Relaxed point defects in Li2Mg2Al2Hg3S9 (Cm)

Each is one defect in a periodic cell, named by the atoms that it adds and removes. Nearby atoms may have rearranged, and its site needn't be the most stable one. Unless it was free, the lattice is the bulk crystal's, which may come from another functional.

P in place of one S atom (Al6Hg9Li6Mg6PS26, atomic moments summing to 0.5 μB), loosely relaxed in r2SCAN+rVV10:
54
Lattice="10.6729 0 5.0643 1.677 5.9612 10.1498 1.677 -5.9612 10.1498" pbc="T T T"
S 1.273 -0.092 1.932
S 4.594 0.02 3.651
Mg 4.031 -1.953 5.026
Mg 4.014 1.979 5.04
S 1.668 -1.845 5.571
S 8.503 0.03 5.629
S 1.656 1.926 5.584
Li 7.733 -1.955 6.737
Al 1.11 0.034 6.659
S 5.38 -2.064 7.011
S 5.414 1.965 6.997
Hg 4.992 -0.078 8.446
Hg 4.568 -3.933 8.454
Hg 4.555 3.713 8.494
S 2.17 0.037 8.676
S 2.104 4.13 8.946
S 8.634 -1.859 8.964
S 8.665 1.883 8.952
S 2.122 -4.034 9.056
Al 8.234 0.024 10.151
S 5.797 -4.054 10.724
S 6.065 0.032 10.702
S 5.819 4.098 10.695
Li 5.289 -1.947 11.819
Li 5.326 2.026 11.836
Li 11.763 3.919 11.852
Li 11.765 -3.692 12.036
S 9.469 -3.959 12.121
S 2.931 -2.018 12.082
S 9.511 -0.044 12.056
S 2.978 1.85 12.079
S 9.452 3.917 12.088
Hg 8.7 2.01 13.514
Hg 8.532 -2.238 13.583
Hg 2.75 -0.213 13.723
S 6.237 1.89 14.046
S 6.132 -1.822 14.085
Al 12.35 -5.936 15.24
Mg 12.265 -1.879 15.175
Mg 12.293 1.981 15.165
Al 5.851 0.058 15.3
S 9.918 -1.841 15.741
S 9.945 1.922 15.764
P 3.601 0.296 15.899
Li 9.45 -3.92 16.887
Al 9.401 0.036 16.86
S 7.133 -0.033 17.189
Hg 12.783 -3.947 18.492
Hg 12.698 3.581 18.571
S 10.422 0.027 18.867
Mg 9.841 -1.936 20.211
Mg 9.817 1.967 20.254
Al 6.907 0.014 21.926
Hg 10.758 -0.06 23.682
